Relaxed structures: R3c BiFeO3(11-20) on F-43m AlSb(110)

2 cells of BiFeO3(11-20) on 3 of AlSb(110), with [2-201] along [1-1-2]; the film is strained by −3.9% and −4.7% in the plane and +3.0% along its normal. The learned potential PET-MAD placed the film on the substrate, for up to three pairs of terminations. DFT then relaxed up to 6 Å on each side of the interface, with the rest of the substrate held and the rest of the film rigid, and the same atoms of each slab alone.

The strained slab of R3c BiFeO3(11-20) alone (28 Bi, 28 Fe and 84 O atoms), relaxed in r2SCAN+rVV10:
140
Lattice="4.3594 6.1652 0 -8.7189 6.1652 0 0 0 33.6" pbc="T T F"
O -3.422 5.434 7.045
O -0.72 3.412 7.244
O -1.074 8.817 7.249
O 3.156 5.4 7.277
O -5.066 8.834 7.681
O -0.864 6.223 7.776
Bi -2.907 7.44 7.836
Fe -1.999 4.545 8.069
Bi 0.928 4.669 8.088
Bi -0.926 1.235 8.153
Bi -5.162 4.55 8.155
O -7.651 6.555 8.226
Fe -4.444 10.514 8.327
Fe 0.065 7.78 8.435
Fe -6.331 7.83 8.512
O -3.345 3.302 8.686
O -2.991 9.792 9.31
O 1.316 6.623 9.389
O 1.461 2.981 9.53
O -2.905 6.074 9.616
O -0.837 4.339 9.809
O 3.55 5.052 9.997
O -5.452 7.237 10.015
O -0.853 8.145 10.056
O -0.742 1.495 10.506
O -5.076 4.558 10.566
Fe -2.166 9.333 10.981
Fe 0.034 3.192 11.076
Bi -7.752 6.18 11.127
Bi -1.264 6.196 11.113
Fe 2.249 6.238 11.058
Fe -4.284 6.287 11.113
Bi -3.429 3.166 11.189
Bi -5.611 9.312 11.251
O 1.392 4.591 11.614
O -3.055 7.767 11.623
O 1.32 2.005 12.263
O -3.04 5.122 12.301
O -2.877 10.47 12.445
O 1.494 7.328 12.483
O 3.675 5.832 12.598
O -0.714 8.926 12.645
O -0.837 3.604 12.819
O -5.196 6.686 12.819
O -0.788 6.132 13.576
O -5.148 9.215 13.576
Bi -1.238 1.588 13.987
Bi -5.598 4.671 13.987
Fe -2.09 4.686 13.979
Bi 0.942 4.673 14.004
Fe -6.45 7.769 13.979
Bi -3.417 7.755 14.004
Fe 0.09 7.769 14.012
Fe -4.27 10.852 14.012
O -2.968 3.05 14.418
O -7.328 6.133 14.418
O 1.345 6.686 15.171
O -3.015 9.768 15.171
O 1.468 2.693 15.346
O -2.891 5.776 15.346
O -0.71 4.234 15.508
O -5.07 7.316 15.508
O 3.523 5.145 15.683
O -0.837 8.228 15.683
O -0.788 1.508 16.439
O -5.148 4.591 16.439
Fe 2.269 6.228 16.843
Fe -2.09 9.31 16.843
Bi -3.417 3.131 16.868
Fe 0.09 3.146 16.876
Bi -7.777 6.214 16.868
Fe -4.27 6.228 16.876
Bi -1.238 6.212 16.85
Bi -5.598 9.295 16.85
O 1.391 4.591 17.281
O -2.968 7.674 17.281
O 1.345 2.062 18.034
O -3.015 5.144 18.034
O 1.468 7.317 18.209
O -2.891 10.4 18.209
O 3.649 5.775 18.372
O -0.71 8.858 18.372
O -0.837 3.604 18.546
O -5.196 6.686 18.546
O -0.788 6.132 19.303
O -5.148 9.215 19.303
Bi -1.238 1.588 19.714
Bi -5.598 4.671 19.714
Fe -2.09 4.686 19.706
Bi 0.942 4.673 19.731
Fe -6.45 7.769 19.706
Bi -3.417 7.755 19.731
Fe 0.09 7.769 19.739
Fe -4.27 10.852 19.739
O -2.968 3.05 20.145
O -7.328 6.133 20.145
O 1.345 6.686 20.898
O -3.015 9.768 20.898
O 1.468 2.693 21.073
O -2.891 5.776 21.073
O -0.733 4.239 21.21
O -5.092 7.322 21.21
O 3.522 5.117 21.4
O -0.837 8.2 21.4
O -0.812 1.491 22.154
O -5.172 4.574 22.154
Bi -1.258 6.198 22.531
Bi -5.618 9.281 22.531
Bi -3.404 3.125 22.571
Fe 0.048 3.148 22.601
Bi -7.763 6.208 22.571
Fe -4.311 6.231 22.601
Fe 2.274 6.243 22.557
Fe -2.086 9.326 22.557
O 1.399 4.605 22.964
O -2.961 7.688 22.964
O 1.335 2.079 23.639
O -3.025 5.162 23.639
O 1.336 7.316 23.81
O -3.024 10.399 23.81
O -0.882 3.627 24.183
O 3.615 5.816 24.197
O -5.242 6.709 24.183
O -0.744 8.899 24.197
O -0.942 6.089 25.346
Fe 0.218 7.783 25.337
O -5.301 9.172 25.346
Fe -4.141 10.866 25.337
Bi 0.932 4.845 25.358
Fe -2.438 4.935 25.419
Bi -3.427 7.928 25.358
Fe -6.797 8.017 25.419
Bi -1.219 1.825 25.595
Bi -5.578 4.907 25.595
O -2.878 3.214 25.928
O -7.237 6.297 25.928
O 0.716 2.897 26.427
O -3.643 5.98 26.427
O 1.308 6.834 26.493
O -3.051 9.916 26.493

The strained slab of R3c BiFeO3(11-20) alone (28 Bi, 28 Fe and 84 O atoms), relaxed in r2SCAN+rVV10:
140
Lattice="4.3594 6.1652 0 -8.7189 6.1652 0 0 0 33.6" pbc="T T F"
Bi -0.683 1.854 6.581
O 1.217 2.273 7.222
O -1.034 3.751 7.49
O 3.148 6.368 7.725
O -3.468 5.896 7.941
O -0.341 6.406 7.921
O -5.125 9.42 8.214
Bi 0.813 4.676 8.328
Fe -2.2 4.705 8.736
Fe -6.538 7.944 8.743
Bi -3.342 8.154 8.67
Fe -4.577 11.259 8.736
Bi -5.248 4.966 8.829
O -7.297 6.137 8.846
O -3.502 3.319 8.859
Fe 0.155 7.787 9.011
O -4.923 7.112 9.784
O -0.545 4.426 10.011
O -1.424 8.078 10.065
O 3.06 5.175 10.248
O 1.542 2.52 10.338
O -3.438 9.812 10.254
O -2.796 5.441 10.539
O 0.927 7.003 10.477
O -5.218 4.606 10.986
O -0.804 1.563 11.209
Fe 0.065 3.278 11.475
Fe -4.253 6.319 11.622
Bi -1.058 6.42 11.6
Fe 2.268 6.364 11.59
Fe -2.139 9.366 11.613
Bi -5.455 9.645 11.604
Bi -3.203 3.398 11.693
Bi -7.694 6.566 11.651
O 1.341 4.603 12.129
O -3.039 7.678 12.108
O 3.797 5.512 12.815
O -0.585 8.651 12.795
O -1.241 3.61 12.956
O -5.598 6.631 12.958
O 0.99 2.058 13.102
O -3.438 5.11 13.116
O 1.555 7.008 13.32
O -2.805 10.091 13.32
O -0.813 6.12 14.076
O -5.172 9.202 14.076
Bi -1.039 1.893 14.488
Fe -2.064 4.746 14.513
Bi -5.398 4.976 14.488
Bi 1.14 4.975 14.505
Fe -6.423 7.829 14.513
Fe 0.116 7.829 14.48
Bi -3.22 8.057 14.505
Fe -4.243 10.912 14.48
O -2.993 3.037 14.918
O -7.353 6.12 14.918
O -0.624 3.924 15.671
O -4.983 7.007 15.671
O 3.181 5.138 15.846
O -1.178 8.221 15.846
O 1.003 6.679 16.009
O -3.357 9.761 16.009
O 1.554 2.384 16.183
O -2.805 5.467 16.183
O -0.813 1.496 16.94
O -5.172 4.578 16.94
Fe 0.116 3.205 17.343
Fe -4.243 6.288 17.343
Bi -3.22 3.433 17.368
Fe 2.295 6.287 17.377
Bi -7.579 6.516 17.368
Bi -1.039 6.517 17.351
Fe -2.064 9.37 17.377
Bi -5.398 9.6 17.351
O 1.366 4.578 17.782
O -2.993 7.661 17.782
O 3.736 5.465 18.535
O -0.624 8.548 18.535
O -1.178 3.597 18.71
O -5.537 6.679 18.71
O 1.003 2.055 18.873
O -3.357 5.138 18.873
O 1.555 7.008 19.047
O -2.805 10.091 19.047
O -0.813 6.12 19.803
O -5.172 9.202 19.803
Bi -1.039 1.893 20.215
Fe -2.064 4.746 20.24
Bi -5.398 4.976 20.215
Bi 1.14 4.975 20.232
Fe -6.423 7.829 20.24
Fe 0.116 7.829 20.207
Bi -3.22 8.057 20.232
Fe -4.243 10.912 20.207
O -2.993 3.037 20.645
O -7.353 6.12 20.645
O -0.624 3.924 21.398
O -4.983 7.007 21.398
O 3.181 5.138 21.573
O -1.178 8.221 21.573
O 1.001 6.684 21.735
O -3.359 9.767 21.735
O 1.563 2.431 21.856
O -2.796 5.513 21.856
O -0.833 1.512 22.597
O -5.192 4.595 22.597
Bi -3.213 3.408 22.977
Bi -7.572 6.491 22.977
Bi -1.047 6.503 23.043
Bi -5.406 9.586 23.043
Fe 0.091 3.21 23.104
Fe -4.269 6.293 23.104
Fe 2.28 6.31 23.126
Fe -2.08 9.393 23.126
O 1.411 4.56 23.59
O -2.948 7.642 23.59
O 3.81 5.508 24.103
O -0.549 8.591 24.103
O 0.887 1.948 24.432
O -3.473 5.03 24.432
O -1.107 3.681 24.56
O -5.467 6.764 24.56
O 1.611 7.12 24.774
O -2.749 10.202 24.774
O -1.136 6.385 25.581
O -5.496 9.467 25.581
Fe -2.208 4.745 25.813
Fe -6.567 7.828 25.813
Fe 0.204 7.997 25.755
Fe -4.155 11.079 25.755
Bi -0.972 1.802 26.049
Bi -5.331 4.885 26.049
Bi 1.507 4.63 26.112
Bi -2.853 7.713 26.112
O -2.772 3.023 26.507
O -7.132 6.105 26.507
O 3.256 5.592 26.891
O -1.103 8.675 26.891
O 1.085 2.706 27.003
O -3.275 5.788 27.003

The strained slab of R3c BiFeO3(11-20) alone (28 Bi, 28 Fe and 84 O atoms), relaxed in r2SCAN+rVV10:
140
Lattice="4.3594 6.1652 0 -8.7189 6.1652 0 0 0 33.6" pbc="T T F"
O -5.927 9.447 7.088
O -3.776 3.179 7.254
O 0.084 5.325 7.282
O -8.152 6.121 7.304
O -4.252 5.911 7.639
O 0.074 2.608 7.701
Bi -1.672 4.012 7.944
Fe 1.333 4.082 8.1
Bi -6.319 7.246 8.052
Bi -4.285 10.348 8.12
Bi 0.224 7.342 8.239
O -1.748 8.37 8.216
Fe -4.942 4.188 8.307
Fe -0.676 0.989 8.429
Fe -3.036 7.005 8.472
O 2.689 5.49 8.623
O -1.979 5.823 9.445
O -1.768 2.298 9.518
O -6.106 5.339 9.491
O -6.533 8.889 9.628
O -4.067 7.618 9.908
O 0.288 0.646 9.997
O -4.203 3.62 9.976
O 0.352 4.513 9.952
O 0.391 7.079 10.575
O -4.013 10.18 10.573
Fe -3.076 2.584 11.129
Bi 0.041 2.621 11.114
Fe -0.936 5.612 11.056
Fe -7.484 5.651 11.111
Fe -5.316 8.706 11.064
Bi -4.44 5.598 11.165
Bi 2.127 5.616 11.156
Bi -2.229 8.718 11.16
O -1.834 4.02 11.621
O -6.127 7.024 11.652
O -1.883 1.388 12.312
O -6.198 4.455 12.263
O -1.691 6.793 12.446
O -6.067 9.816 12.489
O 0.456 5.197 12.621
O -3.858 8.303 12.597
O -4.01 2.977 12.824
O -8.37 6.059 12.824
O 0.398 2.422 13.581
O -3.962 5.505 13.581
Fe -0.904 0.976 13.984
Bi -2.231 4.046 14.009
Fe -5.264 4.059 13.984
Fe 1.276 4.06 14.017
Bi -6.591 7.128 14.009
Fe -3.084 7.142 14.017
Bi -0.052 7.126 13.992
Bi -4.412 10.209 13.992
O 2.577 5.505 14.423
O -1.782 8.588 14.423
O -1.829 6.059 15.175
O -6.188 9.141 15.175
O -1.705 2.066 15.351
O -6.064 5.149 15.351
O -3.884 3.607 15.513
O -8.243 6.689 15.513
O 0.349 4.518 15.688
O -4.01 7.601 15.688
O 0.398 7.046 16.444
O -3.962 10.129 16.444
Fe -0.904 5.6 16.848
Fe -5.264 8.683 16.848
Fe -3.084 2.518 16.881
Bi -0.052 2.502 16.855
Fe -7.443 5.601 16.881
Bi -4.412 5.585 16.855
Bi 2.128 5.587 16.872
Bi -2.232 8.669 16.872
O -1.782 3.964 17.286
O -6.142 7.047 17.286
O -1.829 1.435 18.039
O -6.188 4.517 18.039
O -1.705 6.69 18.214
O -6.064 9.773 18.214
O 0.476 5.148 18.377
O -3.884 8.23 18.377
O -4.01 2.977 18.551
O -8.37 6.059 18.551
O 0.398 2.422 19.308
O -3.962 5.505 19.308
Fe -0.904 0.976 19.711
Bi -2.231 4.046 19.736
Fe -5.264 4.059 19.711
Fe 1.276 4.06 19.744
Bi -6.591 7.128 19.736
Fe -3.084 7.142 19.744
Bi -0.052 7.126 19.719
Bi -4.412 10.209 19.719
O 2.577 5.505 20.15
O -1.782 8.588 20.15
O -1.829 6.059 20.902
O -6.188 9.141 20.902
O -1.705 2.066 21.078
O -6.064 5.149 21.078
O -3.898 3.626 21.2
O -8.257 6.709 21.2
O 0.302 4.458 21.377
O -4.057 7.54 21.377
O 0.41 7.024 22.084
O -3.949 10.107 22.084
Bi -0.038 2.549 22.508
Bi -4.397 5.632 22.508
Fe -3.087 2.512 22.563
Fe -7.446 5.594 22.563
Fe -0.873 5.608 22.562
Bi 2.207 5.638 22.59
Fe -5.233 8.691 22.562
Bi -2.152 8.721 22.59
O -1.832 3.985 23.043
O -6.191 7.068 23.043
O -1.754 6.735 23.796
O -6.113 9.818 23.796
O -1.918 1.48 23.851
O -6.277 4.563 23.851
O 0.046 8.954 23.956
O -4.314 12.037 23.956
O 0.422 5.193 24.106
O -3.938 8.276 24.106
O 0.415 2.39 25.082
O -3.945 5.472 25.082
Fe -0.782 0.852 25.237
Fe -5.142 3.935 25.237
Fe 1.425 4.074 25.229
Fe -2.934 7.156 25.229
Bi -2.147 4.214 25.555
Bi -6.507 7.296 25.555
Bi -0.025 7.332 25.597
Bi -4.384 10.414 25.597
O 2.51 5.56 25.861
O -1.85 8.643 25.861
O -3.814 3.284 26.518
O -1.827 6.136 26.451
O -8.174 6.367 26.518
O -6.187 9.219 26.451
